Relaxed surfaces of AlC3Si3N (P3m1)

Miller indices refer to the conventional cell with roughly a = 3.1 Å, c = 10.1 Å. A slab's termination, or an adsorbate's site, needn't be the most stable one. Unless it was free, the lattice is the bulk crystal's, which may come from another functional.

A (10-10) slab (4 Al, 12 C, 4 N and 12 Si atoms), relaxed in r2SCAN with the first 16 atoms held:
32
Lattice="3.0813 0 0 0 10.0869 0 0 0 22.815" pbc="T T F"
Al 1.541 0.027 9.628
C 1.541 2.003 9.628
Si 1.541 5.12 9.628
C 1.541 7.044 9.628
Si 0 2.599 10.518
C 0 4.523 10.518
Si 0 7.635 10.518
N 0 9.42 10.518
Al 0 0.027 12.297
C 0 2.003 12.297
Si 0 5.12 12.297
C 0 7.044 12.297
Si 1.541 2.599 13.186
C 1.541 4.523 13.186
Si 1.541 7.635 13.186
N 1.541 9.42 13.186
C 0 1.936 7.017
C 0 6.972 7.038
Al 0 0.091 7.111
Si 0 5.233 7.2
Si 1.541 2.522 7.758
C 1.541 4.453 7.813
Si 1.541 7.587 7.772
N 1.541 9.37 7.816
C 1.541 1.944 15.036
Si 1.541 5.059 15.022
C 1.541 6.968 15.013
Al 1.541 10.073 15.051
Si 0 2.747 15.601
Si 0 7.715 15.611
C 0 4.473 15.784
N 0 9.351 15.779

A (11-20) slab (7 Al, 21 C, 7 N and 21 Si atoms), relaxed in r2SCAN:
56
Lattice="5.337 0 0 0 10.0869 0 0 0 23.1639" pbc="T T F"
C 5.331 1.955 6.943
C 1.763 4.454 6.994
C 0.009 6.968 6.988
N 1.75 9.348 7.012
Al 0.138 0.113 7.082
Si 1.573 2.706 7.202
Si 0.175 5.215 7.182
Si 1.599 7.707 7.196
Al 2.692 0.019 8.443
Si 4.454 2.582 8.436
C 2.684 1.985 8.485
C 4.434 4.502 8.489
Si 2.672 5.101 8.46
C 2.69 7.015 8.496
Si 4.448 7.628 8.457
N 4.454 9.408 8.471
Al 0.011 0.031 10.037
C 5.329 2.01 10.034
C 1.791 4.526 10.042
C 5.333 7.051 10.039
N 1.797 9.421 10.036
Si 1.773 2.601 10.051
Si 0.009 5.125 10.05
Si 1.778 7.641 10.055
Al 2.678 0.026 11.582
C 2.674 2.001 11.582
Si 4.453 2.597 11.582
C 4.447 4.523 11.582
Si 2.67 5.118 11.582
C 2.678 7.042 11.582
Si 4.456 7.64 11.582
N 4.459 9.424 11.582
Al 0.011 0.031 13.127
C 5.329 2.01 13.13
Si 1.773 2.601 13.113
C 1.791 4.526 13.122
Si 0.009 5.125 13.114
C 5.333 7.051 13.125
Si 1.778 7.641 13.109
N 1.797 9.421 13.128
Al 2.692 0.019 14.721
C 2.684 1.985 14.678
Si 4.454 2.582 14.728
C 4.434 4.502 14.675
Si 2.672 5.101 14.704
C 2.69 7.015 14.668
Si 4.448 7.628 14.707
N 4.454 9.408 14.693
Si 1.573 2.706 15.961
Si 0.175 5.215 15.982
Si 1.599 7.707 15.968
Al 0.138 0.113 16.082
C 5.331 1.955 16.221
C 1.763 4.454 16.17
C 0.009 6.968 16.176
N 1.75 9.348 16.152

A (0001) slab (2 Al, 6 C, 2 N and 6 Si atoms), relaxed in r2SCAN with the first 8 atoms held:
16
Lattice="3.0813 0 0 -1.5407 2.6685 0 0 0 32.1185" pbc="T T F"
C 0 0 12.001
Si 0 1.779 12.592
N 0 1.779 14.377
Al 0 0 15.072
C 0 0 17.047
Si 0 1.779 17.643
C 0 1.779 19.567
Si 0 0 20.164
C 0 0 7.158
Si 0 1.779 7.509
C 0 1.779 9.516
Si 0 0 10.064
C 0 0 22.092
Si 0 1.779 22.675
N 0 1.779 24.471
Al 0 0 25.201

A (10-16) slab (16 Al, 48 C, 16 N and 48 Si atoms), relaxed in r2SCAN with the first 56 atoms held:
128
Lattice="6.1626 0 0 0 18.9234 0 0 0 24.327" pbc="T T F"
N 0 2.011 9.892
N 3.081 2.011 9.892
Al 1.541 3.134 10.006
Al 4.622 3.134 10.006
C 1.541 11.55 10.016
C 4.622 11.55 10.016
Si 0 12.622 10.048
Si 3.081 12.622 10.048
C 0 6.444 10.255
C 3.081 6.444 10.255
C 1.541 15.905 10.253
C 4.622 15.905 10.253
Si 1.541 6.009 11.233
Si 4.622 6.009 11.233
Si 0 15.467 11.227
Si 3.081 15.467 11.227
N 1.541 18.676 11.315
N 4.622 18.676 11.315
Al 0 0.876 11.428
Al 3.081 0.876 11.428
C 0 9.293 11.439
C 3.081 9.293 11.439
Si 1.541 10.364 11.47
Si 4.622 10.364 11.47
C 1.541 4.187 11.677
C 4.622 4.187 11.677
C 0 13.647 11.675
C 3.081 13.647 11.675
Si 1.541 13.209 12.65
Si 4.622 13.209 12.65
Si 0 3.752 12.656
Si 3.081 3.752 12.656
N 0 16.419 12.737
N 3.081 16.419 12.737
C 1.541 7.035 12.861
C 4.622 7.035 12.861
Si 0 8.106 12.893
Si 3.081 8.106 12.893
Al 1.541 17.541 12.851
Al 4.622 17.541 12.851
C 0 1.929 13.1
C 3.081 1.929 13.1
C 1.541 11.389 13.098
C 4.622 11.389 13.098
Si 1.541 1.494 14.078
Si 4.622 1.494 14.078
Si 0 10.952 14.072
Si 3.081 10.952 14.072
N 1.541 14.161 14.16
N 4.622 14.161 14.16
C 0 4.777 14.283
C 3.081 4.777 14.283
Si 1.541 5.848 14.315
Si 4.622 5.848 14.315
Al 0 15.284 14.273
Al 3.081 15.284 14.273
Si 1.169 3.205 7.144
Si 4.987 3.208 7.137
N 3.084 6.63 7.077
N 6.159 6.638 7.088
Si 0.385 12.661 7.181
Si 2.695 12.66 7.182
C 1.543 16.141 7.192
C 4.62 16.139 7.182
Al 1.543 7.497 7.303
Al 4.618 7.511 7.312
C 1.554 1.515 7.451
C 4.609 1.515 7.451
C 3.102 10.984 7.462
C 6.142 10.985 7.464
Si 3.084 16.967 7.467
Si 6.16 16.958 7.463
Si -0.001 1.072 8.297
Si 3.082 1.117 8.325
Si 1.541 10.472 8.314
Si 4.621 10.528 8.364
N 1.54 4.318 8.454
N 4.622 4.316 8.456
Al 3.083 5.434 8.475
Al 6.16 5.478 8.51
C 3.085 13.853 8.571
C 6.159 13.854 8.57
Si 1.542 14.938 8.588
Si 4.621 14.905 8.556
C 1.541 8.717 8.848
C 0 18.187 8.84
C 3.082 18.207 8.837
C 4.621 8.742 8.85
Si 3.085 8.266 9.803
Si 6.159 8.271 9.803
Si 1.543 17.747 9.806
Si 4.619 17.743 9.807
C 6.143 9.14 14.539
C 1.558 18.573 14.544
C 4.603 18.589 14.547
C 3.103 9.156 14.561
Si 1.536 8.772 15.516
N 6.158 11.884 15.544
Si 6.157 18.247 15.545
C 1.552 2.479 15.645
Si 4.63 8.659 15.58
N 3.086 11.99 15.635
Si 3.084 18.146 15.6
Al 1.483 13.015 15.731
Al 4.68 13.021 15.726
C 4.613 2.648 15.836
Si 0.075 3.569 15.774
Si 3.005 3.608 15.767
C 1.58 7.028 15.905
C 6.158 16.478 15.922
C 4.615 6.804 16.033
C 3.081 16.218 16.065
Si 0.109 6.312 16.64
Si 1.431 15.735 16.746
Si 1.545 1.096 16.833
Al 3.094 10.554 16.829
Al 6.15 10.569 16.835
Si 4.727 15.73 16.75
Si 4.616 1.142 16.894
C 2.218 4.781 17.036
N 4.626 9.694 17.008
N 1.536 9.752 16.982
C 3.087 0.301 17.095
C 6.155 0.338 17.094
C 0.82 4.692 17.103
Si 2.985 6.505 17.119
C 0.731 14.113 17.169
C 5.431 14.109 17.173
